Relaxed crystal structures

Rb2Cr2O7 (C2/c), relaxed in r2SCAN:
{"group": "C2/c", "cell": {"a": 13.32, "b": 7.605, "c": 7.709, "beta": 91.56}, "sites": [["Rb", "8f", 0.3539, 0.1449, 0.1487], ["Cr", "8f", 0.101, 0.1705, 0.3589], ["O", "4e", 0, 0.0622, 0.25], ["O", "8f", 0.0583, 0.2978, 0.5072], ["O", "8f", 0.1581, 0.2901, 0.2201], ["O", "8f", 0.1765, 0.026, 0.4398]]}

Rb2W2O7 (C2/c), relaxed in r2SCAN:
{"group": "C2/c", "cell": {"a": 14.053, "b": 7.947, "c": 7.752, "beta": 91.22}, "sites": [["Rb", "8f", 0.3523, 0.1371, 0.1152], ["W", "8f", 0.1047, 0.1663, 0.3831], ["O", "4e", 0, 0.084, 0.25], ["O", "8f", 0.0621, 0.3007, 0.5434], ["O", "8f", 0.1788, 0.2886, 0.2548], ["O", "8f", 0.1687, 0.0003, 0.4773]]}

Na2W2O7 (Pmma), relaxed in r2SCAN:
{"group": "Pmma", "cell": {"a": 7.269, "b": 7.281, "c": 10.388}, "sites": [["Na", "2a", 0, 0, 0], ["Na", "2d", 0, 0.5, 0.5], ["Na", "4k", 0.25, 0.2435, 0.2481], ["W", "2b", 0, 0.5, 0], ["W", "2c", 0, 0, 0.5], ["W", "4k", 0.25, 0.253, 0.7521], ["O", "2e", 0.25, 0, 0.1197], ["O", "2e", 0.25, 0, 0.44], ["O", "2e", 0.25, 0, 0.8019], ["O", "2f", 0.25, 0.5, 0.0538], ["O", "2f", 0.25, 0.5, 0.3683], ["O", "2f", 0.25, 0.5, 0.6802], ["O", "8l", 0.0654, 0.3151, 0.8689], ["O", "8l", 0.0657, 0.1841, 0.6221]]}
